Relaxed crystal structures

NaLa2OsO6 (P21/c), relaxed in r2SCAN:
{"group": "P2_1/n", "cell": {"a": 5.62, "b": 5.95, "c": 8.053, "beta": 89.43}, "sites": [["La", "4e", 0.9834, 0.0639, 0.2476], ["Na", "2c", 0, 0.5, 0], ["Os", "2b", 0.5, 0, 0], ["O", "4e", 0.1074, 0.4574, 0.2691], ["O", "4e", 0.6696, 0.2784, 0.0618], ["O", "4e", 0.2128, 0.1762, 0.9512]]}

NaOsSiO5 (C2/c), relaxed in r2SCAN:
{"group": "C2/c", "cell": {"a": 6.634, "b": 8.609, "c": 7.163, "beta": 115.57}, "sites": [["Na", "4e", 0.5, 0.168, 0.25], ["Os", "4a", 0, 0, 0], ["Si", "4e", 0.5, 0.1851, 0.75], ["O", "4e", 0, 0.066, 0.75], ["O", "8f", 0.6897, 0.0687, 0.9091], ["O", "8f", 0.8985, 0.2085, 0.3787]]}

NaSr2OsO6 (P21/c), relaxed in r2SCAN:
{"group": "P2_1/n", "cell": {"a": 5.665, "b": 5.828, "c": 8.115, "beta": 89.54}, "sites": [["Sr", "4e", 0.9895, 0.0521, 0.2462], ["Na", "2c", 0, 0.5, 0], ["Os", "2b", 0.5, 0, 0], ["O", "4e", 0.0763, 0.4779, 0.273], ["O", "4e", 0.6723, 0.2654, 0.042], ["O", "4e", 0.2264, 0.1801, 0.9629]]}

NaLiOs2O6 (Pc), relaxed in r2SCAN:
{"group": "Pc", "cell": {"a": 5.306, "b": 5.254, "c": 7.482, "beta": 89.15}, "sites": [["Na", "2a", 0.54, -0.0012, 0.27], ["Li", "2a", 0.0511, 0.501, 0.2756], ["Os", "2a", 0.0379, -0.0003, 0.0192], ["Os", "2a", 0.5387, 0.4997, 0.0192], ["O", "2a", 0.3349, 0.7977, 0.9799], ["O", "2a", 0.7404, 0.2011, 0.0574], ["O", "2a", 0.2324, 0.303, 0.0789], ["O", "2a", 0.8432, 0.6968, 0.9587], ["O", "2a", 0.0382, 0.8847, 0.2691], ["O", "2a", 0.5365, 0.5819, 0.2691]]}

NaAgOs2O6 (P2/c), relaxed in r2SCAN:
{"group": "P2/c", "cell": {"a": 5.392, "b": 5.402, "c": 7.629, "beta": 90.28}, "sites": [["Na", "2f", 0.5, 0.0005, 0.25], ["Ag", "2e", 0, 0.4993, 0.25], ["Os", "2a", 0, 0, 0], ["Os", "2b", 0.5, 0.5, 0], ["O", "4g", 0.2884, 0.7888, 0.9674], ["O", "4g", 0.2187, 0.2811, 0.0403], ["O", "2e", 0, 0.9264, 0.25], ["O", "2f", 0.5, 0.5715, 0.25]]}
